Relaxed crystal structures

PdNb2Te6 (C2/m), relaxed in r2SCAN+rVV10:
{"group": "C2/m", "cell": {"a": 13.751, "b": 3.572, "c": 11.257, "beta": 117.28}, "sites": [["Pd", "2a", 0, 0, 0], ["Nb", "4i", 0.3283, 0, 0.716], ["Te", "4i", -0.0012, 0, 0.2339], ["Te", "4i", 0.2145, 0, 0.1216], ["Te", "4i", 0.3373, 0, 0.4593]]}

Nb2PdAl3 (P63/mmc), relaxed in r2SCAN+rVV10:
{"group": "P6_3/mmc", "cell": {"a": 5.2, "c": 7.941}, "sites": [["Nb", "4f", "1/3", "2/3", 0.0722], ["Pd", "2a", 0, 0, 0], ["Al", "6h", 0.8291, 0.6582, 0.25]]}

NbPdZn2 (Fm-3m), relaxed in LDA:
{"group": "Fm-3m", "cell": {"a": 6.099}, "sites": [["Nb", "4a", 0, 0, 0], ["Pd", "4b", 0.5, 0.5, 0.5], ["Zn", "8c", 0.25, 0.25, 0.25]]}

Nb6RhPd (Pm-3), relaxed in r2SCAN+rVV10:
{"group": "Pm-3", "cell": {"a": 5.146}, "sites": [["Rh", "1a", 0, 0, 0], ["Pd", "1b", 0.5, 0.5, 0.5], ["Nb", "6f", 0.2482, 0, 0.5]]}

Nb6RuPd (Pm-3), relaxed in LDA:
{"group": "Pm-3", "cell": {"a": 5.084}, "sites": [["Ru", "1a", 0, 0, 0], ["Pd", "1b", 0.5, 0.5, 0.5], ["Nb", "6f", 0.2469, 0, 0.5]]}

Nb6PdAu (Pm-3), relaxed in LDA:
{"group": "Pm-3", "cell": {"a": 5.118}, "sites": [["Au", "1a", 0, 0, 0], ["Pd", "1b", 0.5, 0.5, 0.5], ["Nb", "6f", 0.2529, 0, 0.5]]}

Nb6PdAu (Pm-3), relaxed in r2SCAN+rVV10:
{"group": "Pm-3", "cell": {"a": 5.181}, "sites": [["Au", "1a", 0, 0, 0], ["Pd", "1b", 0.5, 0.5, 0.5], ["Nb", "6f", 0.253, 0, 0.5]]}

Nb6PdSn (Pm-3), relaxed in LDA:
{"group": "Pm-3", "cell": {"a": 5.155}, "sites": [["Sn", "1a", 0, 0, 0], ["Pd", "1b", 0.5, 0.5, 0.5], ["Nb", "6f", 0.2579, 0, 0.5]]}

Nb6PdPt (Pm-3), relaxed in r2SCAN+rVV10:
{"group": "Pm-3", "cell": {"a": 5.158}, "sites": [["Pt", "1a", 0, 0, 0], ["Pd", "1b", 0.5, 0.5, 0.5], ["Nb", "6f", 0.2485, 0, 0.5]]}

Nb6PdHg (Pm-3), relaxed in LDA:
{"group": "Pm-3", "cell": {"a": 5.145}, "sites": [["Hg", "1a", 0, 0, 0], ["Pd", "1b", 0.5, 0.5, 0.5], ["Nb", "6f", 0.2568, 0, 0.5]]}

Nb6NiPd (Pm-3), relaxed in r2SCAN+rVV10:
{"group": "Pm-3", "cell": {"a": 5.11}, "sites": [["Ni", "1a", 0, 0, 0], ["Pd", "1b", 0.5, 0.5, 0.5], ["Nb", "6f", 0.2472, 0, 0.5]]}
